Relaxed structures from a DFT study of C at the asymmetric 52.2° grain boundary (3 -4 0)/(2 -11 10) (Σ75) in CsCl-type RuAl

They can include metastable forms and reference structures, such as a clean host or a free molecule. Learned potentials proposed many of the starting structures, and made any amorphous part.

A form of the boundary (Al155C4Ru155), relaxed in r2SCAN:
314
Lattice="8.9491 0 0.0065 -2.983 14.9152 0.0073 0.6258 0.6085 31.6348" pbc="T T T"
Al -0.003 5.363 0.261
Al 2.99 5.361 0.251
Al 5.968 5.366 0.266
Ru 1.495 3.28 0.613
Ru 4.485 3.282 0.607
Ru 7.459 3.284 0.616
Al 0.005 1.2 0.918
Al 2.995 1.199 0.922
Al 5.97 1.195 0.917
Ru -1.486 14.02 1.173
Ru 1.493 14.014 1.174
Ru 4.477 14.015 1.168
Al -0.017 11.932 1.493
Al 2.977 11.931 1.478
Al 5.975 11.935 1.488
Ru -1.503 9.85 1.817
Ru 1.479 9.852 1.825
Ru 4.468 9.854 1.819
Al -0.013 7.756 2.087
Al 2.978 7.762 2.086
Al 5.949 7.753 2.083
Ru 1.491 5.65 2.326
Ru 4.458 5.651 2.343
Ru 7.457 5.656 2.349
Al 0.017 3.574 2.729
Al 3.003 3.565 2.727
Al 5.96 3.579 2.733
Ru 1.513 1.485 3.007
Ru 4.502 1.494 3.015
Ru 7.473 1.501 3
Al 3.002 14.309 3.241
Al 5.978 14.31 3.234
Al 0.016 14.306 3.25
Ru -1.499 12.235 3.624
Ru 1.484 12.213 3.573
Ru 4.468 12.225 3.564
Al -0.042 10.161 3.93
Al 2.98 10.156 3.939
Al 5.944 10.172 3.928
Ru 1.469 8.084 4.16
Ru 4.449 8.064 4.184
Ru 7.419 8.072 4.163
Al 5.927 5.958 4.339
Al 0.035 5.963 4.375
Al 2.925 5.96 4.359
Ru 1.541 3.871 4.833
Ru 7.459 3.906 4.828
Ru 4.489 3.905 4.91
Al 0.042 1.828 5.085
Al 3.052 1.802 5.092
Al 6.013 1.809 5.107
Ru -1.468 14.614 5.347
Ru 1.535 14.584 5.317
Ru 4.536 14.626 5.319
Al 2.974 12.505 5.625
Al 0.01 12.524 5.687
Al 5.923 12.53 5.679
Ru 1.421 10.48 6.023
Ru 4.463 10.448 6.076
Ru -1.564 10.497 6.113
Al -0.074 8.382 6.193
Al 2.919 8.447 6.254
Al 5.92 8.407 6.254
Ru 4.395 6.281 6.419
Ru 7.355 6.258 6.385
Ru 1.483 6.318 6.517
Al 0.051 4.276 6.78
Al 5.983 4.119 7.001
Al 3.003 4.194 7.004
Al 0.083 14.833 7.233
Al 3.099 14.86 7.227
Ru 1.634 2.099 7.315
Ru 7.65 2.153 7.33
Al 6.017 14.873 7.307
Ru 4.587 2.008 7.36
Ru 4.386 12.735 7.77
Ru 1.405 12.787 7.959
Al -0.094 10.741 8.138
Al 2.814 10.699 8.141
Al -0.262 6.53 8.335
C 0.234 2.935 8.425
Ru 5.801 6.397 8.4
Al 2.989 6.797 8.446
Ru 1.276 8.649 8.361
Ru 7.307 8.644 8.39
Ru 4.49 8.847 8.454
Al 6.013 10.948 8.479
Ru -1.476 13.271 8.838
Ru 2.161 14.929 9.433
C 0.248 12.456 9.545
Al 4.713 14.267 9.503
Al 2.666 0.696 9.593
Ru 0.239 1.289 9.574
Ru 4.213 2.741 9.639
Al 6.666 1.958 9.694
Ru 8.305 4.042 9.784
Al 1.811 3.35 9.919
Al 5.843 4.674 10.187
Ru 3.424 5.267 10.232
Al 0.983 6.037 10.494
Ru 7.352 6.762 10.458
Ru 1.327 11.033 10.478
Al 4.824 7.416 10.601
Ru 2.401 8.141 10.56
Al -0.113 8.855 10.59
Ru 6.319 9.487 10.639
Al 3.887 10.195 10.745
Ru 5.329 12.297 10.886
Al -1.228 11.603 10.992
Al 2.853 13.057 11.196
Ru 0.322 13.673 11.153
Al -2.18 14.407 11.434
Ru 7.233 0.274 11.614
Al 4.724 0.972 11.719
Ru 2.262 1.612 11.789
Al 8.741 2.346 11.891
Ru 6.272 3.006 11.956
Al 3.809 3.676 12.177
Ru 1.333 4.356 12.198
Al 7.822 5.057 12.327
Ru 5.344 5.774 12.428
Al 2.854 6.443 12.499
Ru 0.362 7.203 12.569
Al 6.804 7.891 12.682
Ru 4.32 8.57 12.76
Al 1.832 9.294 12.774
Ru -0.655 9.97 12.827
Al 5.793 10.673 12.969
Ru 3.307 11.344 12.98
Al 0.832 12.039 13.114
Ru -1.659 12.74 13.249
Al 4.802 13.402 13.349
Ru 2.284 14.125 13.484
Al -0.194 14.829 13.624
Ru 0.298 0.607 13.731
Al 6.753 1.34 13.892
Ru 4.278 2.005 13.995
Al 1.799 2.698 14.1
Ru 8.273 3.395 14.187
Al 5.797 4.081 14.295
Ru 3.312 4.788 14.401
Al 0.832 5.475 14.462
Ru 7.299 6.182 14.565
Al 4.811 6.87 14.666
Ru 2.319 7.579 14.725
Al -0.171 8.287 14.815
Ru 6.296 8.978 14.909
Al 3.803 9.681 14.979
Ru 1.318 10.364 15.043
Al -1.163 11.054 15.152
Ru 5.301 11.752 15.251
Al 2.817 12.433 15.328
Ru 0.324 13.131 15.443
Al -2.159 13.839 15.578
Ru 4.3 14.528 15.683
Al 4.799 0.314 15.817
Ru 2.314 1.016 15.951
Al 8.774 1.705 16.056
Ru 6.29 2.413 16.191
Al 3.798 3.111 16.306
Ru 1.314 3.792 16.382
Al 7.778 4.489 16.482
Ru 5.296 5.179 16.591
Al 2.812 5.863 16.655
Ru 0.319 6.566 16.725
Al 6.786 7.257 16.819
Ru 4.295 7.965 16.909
Al 1.803 8.674 16.968
Ru -0.685 9.362 17.069
Al 5.782 10.069 17.172
Ru 3.303 10.755 17.233
Al 0.818 11.463 17.338
Ru -1.658 12.149 17.447
Al 4.815 12.846 17.533
Ru 2.337 13.539 17.639
Al -0.138 14.204 17.742
Ru 6.317 14.936 17.903
Al 6.808 0.715 18.01
Ru 4.33 1.418 18.15
Al 1.813 2.142 18.285
Ru 8.274 2.804 18.385
Al 5.783 3.505 18.52
Ru 3.308 4.199 18.653
Al 0.822 4.871 18.665
Ru 7.27 5.573 18.807
Al 4.783 6.25 18.86
Ru 2.295 6.973 18.874
Al -0.189 7.653 18.952
Ru 6.253 8.341 19.065
Al 3.76 9.1 19.135
Ru 1.271 9.769 19.206
Al -1.207 10.487 19.307
Ru 5.281 11.187 19.436
Al 2.806 11.868 19.456
Ru 0.343 12.537 19.678
Al -2.126 13.198 19.743
Ru 4.353 13.932 19.845
Al 1.891 14.572 19.915
Ru -0.619 15.269 20.02
Al 8.795 1.137 20.2
Al 3.762 2.487 20.438
Ru 6.293 1.871 20.481
Al 7.843 3.941 20.642
Ru 1.286 3.247 20.748
Al 2.728 5.348 20.889
Ru 0.296 6.057 20.995
Al 6.728 6.689 21.044
Al 1.791 8.128 21.033
Ru 4.213 7.403 21.074
Al 5.631 9.507 21.14
Ru 5.288 4.511 21.156
Ru -0.737 8.782 21.176
Ru 3.191 10.277 21.402
Al 0.772 10.87 21.447
Al 4.804 12.194 21.715
Ru -1.69 11.502 21.85
Al -0.052 13.586 21.94
Ru 2.402 12.803 21.995
Al 3.949 14.847 22.04
Al 1.902 1.277 22.131
C 6.367 3.088 22.089
Ru 6.375 14.255 22.06
Ru 4.453 0.615 22.201
Ru 8.091 2.273 22.796
Al 0.601 4.596 23.155
Ru 2.124 6.697 23.18
Ru -0.692 6.9 23.244
Al 3.626 8.747 23.188
Ru 0.814 9.147 23.234
C 6.38 12.608 23.209
Ru 5.339 6.895 23.273
Al 6.877 9.014 23.299
Al 3.801 4.845 23.493
Al 6.709 4.803 23.496
Ru 5.21 2.757 23.675
Ru 2.228 2.809 23.864
Al 0.598 0.671 24.327
Ru -1.035 13.391 24.304
Ru 4.981 13.445 24.319
Ru 2.027 13.536 24.274
Al 3.516 0.684 24.407
Al 6.532 0.71 24.401
Al 0.632 11.425 24.633
Al 3.611 11.35 24.63
Al 6.564 11.268 24.854
Ru 5.132 9.226 25.117
Ru -0.74 9.286 25.249
Ru 2.22 9.263 25.215
Al 0.694 7.137 25.379
Al 3.696 7.097 25.38
Al 6.689 7.161 25.441
Ru 8.179 5.047 25.521
Ru 2.152 5.096 25.558
Ru 5.194 5.063 25.611
Al 6.604 3.02 25.947
Al 0.692 3.014 25.955
Al 3.641 3.039 26.009
Ru 2.079 0.918 26.315
Ru 8.083 0.93 26.287
Ru 5.08 0.96 26.317
Al 0.602 13.735 26.527
Al 3.563 13.742 26.542
Al 6.573 13.715 26.549
Ru 2.126 11.639 26.724
Ru -0.845 11.638 26.805
Ru 5.073 11.673 26.801
Al 0.688 9.586 27.295
Al 3.69 9.583 27.275
Al 6.579 9.581 27.259
Ru 2.166 7.48 27.45
Ru -0.805 7.471 27.471
Ru 5.146 7.46 27.474
Al 0.671 5.372 27.706
Al 3.635 5.388 27.695
Al 6.657 5.383 27.704
Ru 8.113 3.309 28.01
Ru 2.146 3.319 28.069
Ru 5.13 3.331 28.061
Al 0.637 1.234 28.4
Al 3.613 1.235 28.393
Al 6.599 1.238 28.384
Ru -0.858 14.043 28.634
Ru 2.113 14.049 28.619
Ru 5.102 14.059 28.627
Al 0.655 11.964 28.901
Al 3.612 11.979 28.907
Al 6.598 11.97 28.905
Ru -0.842 9.888 29.285
Ru 2.157 9.893 29.291
Ru 5.124 9.894 29.308
Al 3.637 7.782 29.548
Al 6.627 7.788 29.547
Al 0.666 7.791 29.551
Ru 2.147 5.69 29.814
Ru 5.136 5.691 29.809
Ru 8.117 5.694 29.817
Al 0.64 3.609 30.146
Al 6.632 3.612 30.141
Al 3.638 3.613 30.155
Ru 2.137 1.528 30.466
Ru 5.122 1.53 30.46
Ru 8.101 1.523 30.461
Al 0.645 14.349 30.717
Al 3.62 14.344 30.711
Al 6.609 14.344 30.716
Ru -0.844 12.26 31.018
Ru 2.13 12.262 31.027
Ru 5.119 12.264 31.021
Al 0.646 10.178 31.368
Al 3.625 10.183 31.383
Al 6.618 10.181 31.373
Ru -0.866 8.066 31.635
Ru 2.118 8.066 31.637
Ru 5.123 8.087 31.632

A form of the boundary (Al155C4Ru155), relaxed in r2SCAN:
314
Lattice="8.9491 0 0.0101 -2.983 14.9152 0.0017 3.8499 2.316 31.6296" pbc="T T T"
Ru -1.492 7.458 0.002
Ru 4.47 7.458 0.02
Al -0.002 5.346 0.214
Al 2.984 5.348 0.224
Al 5.958 5.352 0.234
Ru 1.488 3.263 0.54
Ru 4.47 3.264 0.54
Ru 7.447 3.26 0.537
Al 0.001 1.184 0.898
Al 2.978 1.186 0.892
Al 5.947 1.183 0.894
Ru -1.489 14.015 1.225
Ru 1.481 14.018 1.227
Ru 4.472 14.02 1.23
Al 0.012 11.947 1.608
Al 5.967 11.948 1.599
Al 2.983 11.95 1.601
Ru -1.478 9.866 1.875
Ru 1.503 9.867 1.873
Ru 4.478 9.867 1.877
Al 0.031 7.762 2.076
Al 2.98 7.764 2.091
Al 5.971 7.763 2.084
Ru 1.49 5.639 2.287
Ru 4.465 5.656 2.307
Ru 7.477 5.652 2.288
Al -0.014 3.545 2.623
Al 2.985 3.558 2.629
Al 5.946 3.564 2.631
Ru 1.489 1.474 2.993
Ru 4.449 1.483 3.002
Ru 7.42 1.469 2.972
Al -0.013 14.31 3.342
Al 2.929 14.315 3.306
Al 5.979 14.315 3.32
Ru -1.488 12.247 3.716
Ru 1.502 12.253 3.736
Ru 4.476 12.251 3.722
Al 0.048 10.186 3.993
Al 3 10.182 4.007
Al 5.973 10.18 3.991
Ru 7.508 8.089 4.128
Ru 1.516 8.072 4.182
Ru 4.484 8.08 4.159
Al 0.057 5.937 4.327
Al 2.937 5.946 4.323
Al 5.995 5.963 4.275
Ru 1.485 3.823 4.7
Ru 4.457 3.893 4.741
Ru 7.429 3.871 4.697
Al 8.866 1.767 5.014
Al 2.986 1.787 5.112
Al 5.903 1.799 5.093
Ru 4.396 14.578 5.356
Ru -1.5 14.604 5.469
Ru 1.434 14.614 5.49
Al 0.02 12.547 5.911
Al 2.986 12.535 5.938
Al 5.992 12.53 5.88
Al 6.033 8.379 6.14
Ru 7.52 10.488 6.09
Al 0.071 8.39 6.241
Ru 1.553 10.477 6.167
Ru 4.516 10.472 6.176
Ru 4.512 6.196 6.298
Ru 7.486 6.247 6.311
Al 3.031 8.366 6.256
Ru 1.537 6.208 6.46
Al 8.934 4.186 6.687
Al 2.892 4.126 6.807
Al 5.971 4.139 6.821
Ru 1.364 2.062 7.101
Ru 7.382 2.153 7.164
Al 5.745 14.918 7.26
Ru 4.375 2.208 7.373
Al 2.901 14.964 7.39
Al -0.015 14.934 7.597
Al 6.038 6.442 8.209
Al 0.102 10.662 8.204
Al 6.092 10.732 8.185
Al 3.179 6.442 8.293
Al -0.021 6.555 8.266
Ru 4.661 8.528 8.328
Ru 7.486 8.581 8.284
Al 3.047 10.642 8.316
Ru -1.385 12.807 8.309
Ru 1.583 12.9 8.315
Ru 4.435 12.92 8.277
Ru 1.625 8.498 8.445
Al 8.857 2.934 9.073
Ru 6.806 14.986 9.351
Ru 7.151 0.696 9.49
Ru 2.229 2.025 9.493
Ru 6.217 3.426 9.512
Al 4.635 1.395 9.62
Ru 1.332 4.941 9.585
C 3.041 13.589 9.553
Al 3.738 4.064 9.801
Al 7.466 5.551 10.268
Ru 4.845 6.241 10.276
Ru -0.107 7.687 10.436
Ru 7.778 10.451 10.449
Al 6.337 8.3 10.529
Ru 3.82 9.068 10.525
C 7.634 2.298 10.559
Al 2.347 7.056 10.582
Al 1.38 9.758 10.684
Ru 2.954 11.842 10.676
Al 0.4 12.434 10.771
Al 5.361 11.114 10.875
Ru 6.943 13.17 10.968
Ru 2.046 14.437 11.113
Al 4.544 13.834 11.281
Al -0.437 15.268 11.455
Ru 8.982 1.087 11.562
Ru 3.975 2.452 11.766
Al 1.544 3.215 11.771
Al 6.273 1.631 11.873
Ru 7.959 3.73 11.863
Al 5.476 4.515 12.097
Ru 2.985 5.217 12.159
Al 0.508 5.902 12.217
Ru 6.938 6.608 12.407
Al 4.398 7.365 12.518
Al 8.347 8.794 12.647
Ru 1.884 8.082 12.676
Ru 5.869 9.417 12.714
Ru 0.925 10.856 12.845
Al 3.403 10.172 12.854
Al 7.402 11.477 12.982
Ru 4.946 12.203 13.099
Al 2.452 12.878 13.167
Ru -0.029 13.558 13.209
Al 6.463 14.269 13.444
Ru 3.968 14.938 13.542
Al 1.437 15.643 13.646
Ru 1.938 1.482 13.694
Al 8.404 2.152 13.924
Ru 5.934 2.861 13.974
Al 3.436 3.562 14.072
Ru 9.879 4.231 14.11
Al 7.422 4.926 14.274
Ru 4.933 5.644 14.359
Al 2.444 6.295 14.45
Ru 8.908 7.027 14.51
Al 6.409 7.735 14.647
Ru 3.906 8.43 14.744
Al 1.411 9.175 14.879
Ru 7.892 9.828 14.92
Al 5.413 10.51 15.014
Ru 2.927 11.221 15.102
Al 0.447 11.912 15.202
Ru 6.932 12.59 15.289
Al 4.448 13.271 15.412
Ru 1.944 13.975 15.47
Al -0.536 14.682 15.578
Ru 5.93 15.377 15.731
Al 6.417 1.163 15.822
Ru 3.886 1.855 15.91
Al 10.352 2.549 16.063
Ru 7.872 3.256 16.171
Al 5.368 3.96 16.23
Ru 2.884 4.641 16.353
Al 9.369 5.319 16.439
Ru 6.889 6.01 16.54
Al 4.403 6.721 16.628
Ru 1.924 7.403 16.721
Al 8.405 8.056 16.763
Ru 5.91 8.801 16.898
Al 3.407 9.496 16.995
Ru 0.908 10.204 17.131
Al 7.372 10.936 17.192
Ru 4.883 11.588 17.282
Al 2.394 12.306 17.368
Ru -0.063 13 17.532
Al 6.38 13.669 17.569
Ru 3.882 14.37 17.668
Al 1.412 15.08 17.717
Ru 7.878 15.749 17.947
Al 8.379 1.589 17.996
Ru 5.848 2.293 18.099
Al 3.353 2.962 18.198
Ru 9.845 3.674 18.433
Al 7.364 4.353 18.474
Ru 4.87 5.029 18.543
Al 2.414 5.754 18.66
Ru 8.891 6.375 18.797
Al 6.413 7.06 18.787
Ru 3.947 7.814 18.927
Al 1.469 8.437 18.994
Ru 7.932 9.149 18.965
Al 5.418 9.866 19.123
Ru 2.878 10.623 19.234
Al 9.308 11.329 19.425
Ru 6.831 12.014 19.483
Al 4.34 12.716 19.544
Ru 1.857 13.502 19.778
Al 3.543 15.601 19.769
Al 8.272 14.016 19.871
Ru 5.841 14.779 19.875
Ru 0.834 16.144 20.079
Al 10.253 1.963 20.187
Al 5.272 3.398 20.36
Ru 7.77 2.795 20.528
Ru 2.873 4.061 20.673
Al 4.455 6.117 20.766
Al 9.416 4.797 20.87
Ru 6.862 5.389 20.966
Al 8.436 7.473 20.957
Ru 5.996 8.164 21.117
Al 3.479 8.932 21.113
Al 7.469 10.175 21.06
C 2.182 14.933 21.083
Ru 2.038 6.78 21.192
Ru 9.923 9.544 21.206
Ru 4.971 10.99 21.365
Al 2.35 11.68 21.373
Al 6.078 13.167 21.841
Al 5.181 15.836 22.022
Ru 5.648 1.62 22.15
C 6.775 3.642 22.088
Ru 8.484 12.29 22.057
Ru 3.599 13.805 22.13
Ru 7.587 15.206 22.149
Ru 3.01 2.245 22.291
Al 0.959 14.297 22.568
Ru 8.191 8.733 23.196
Ru 8.233 4.331 23.326
Ru 11.201 4.424 23.332
Al 6.769 6.59 23.325
Ru 5.155 8.703 23.313
Al 6.637 10.789 23.348
Ru 5.381 4.311 23.364
Al 9.714 6.569 23.437
Ru 2.33 8.65 23.357
Al 9.837 10.677 23.375
Al 3.778 10.789 23.432
Al 3.724 6.5 23.457
Al 9.831 2.297 24.045
Al 6.915 2.267 24.251
Ru 5.441 15.023 24.268
Al 4.071 2.314 24.382
Ru 2.434 15.079 24.477
Ru 8.452 15.169 24.54
Al 3.845 13.092 24.821
Al 6.924 13.105 24.834
Al 0.882 13.046 24.954
Ru 8.279 11.023 25.181
Ru 2.33 10.984 25.33
Ru 5.304 11.035 25.344
Al 9.745 8.841 25.401
Al 6.785 8.865 25.386
Ru 5.3 6.759 25.465
Ru 8.263 6.754 25.475
Al 3.783 8.852 25.501
Ru 2.296 6.743 25.551
Al 6.83 4.696 25.703
Al 9.796 4.685 25.73
Al 3.824 4.702 25.761
Ru 8.382 2.618 26.152
Ru 11.316 2.628 26.172
Ru 5.42 2.653 26.285
Al 3.913 15.433 26.548
Al 6.83 15.444 26.529
Al 0.95 15.465 26.627
Ru 5.359 13.338 26.901
Ru 2.387 13.36 26.944
Ru 8.331 13.408 26.941
Al 6.879 11.285 27.319
Al 9.759 11.294 27.315
Al 3.821 11.268 27.367
Ru 2.308 9.142 27.513
Ru 5.332 9.151 27.482
Ru 8.3 9.159 27.459
Al 6.816 7.049 27.634
Al 9.768 7.045 27.649
Al 3.843 7.051 27.65
Ru 5.34 4.98 27.919
Ru 8.314 4.978 27.906
Ru 11.304 4.984 27.925
Al 3.837 2.916 28.321
Al 6.887 2.916 28.335
Al 9.829 2.922 28.299
Ru 5.367 15.748 28.639
Ru 8.327 15.758 28.648
Ru 2.396 15.762 28.669
Al 3.87 13.668 29.011
Al 6.831 13.673 29.013
Al 9.83 13.686 29.019
Ru 5.351 11.575 29.335
Ru 2.339 11.579 29.354
Ru 8.326 11.593 29.355
Al 3.845 9.468 29.557
Al 6.836 9.467 29.55
Al 9.785 9.469 29.565
Ru 5.338 7.365 29.764
Ru 8.313 7.364 29.768
Ru 11.294 7.365 29.767
Al 3.849 5.283 30.043
Al 6.833 5.281 30.04
Al 9.804 5.284 30.033
Ru 5.344 3.211 30.411
Ru 8.335 3.213 30.414
Ru 11.305 3.217 30.416
Al 3.869 16.048 30.747
Al 6.838 16.045 30.749
Al 9.815 16.047 30.744
Ru 2.369 13.971 31.105
Ru 5.346 13.967 31.101
Ru 8.328 13.968 31.101
Al 3.858 11.879 31.408
Al 6.832 11.883 31.418
Al 9.818 11.885 31.428
Ru 5.346 9.773 31.622
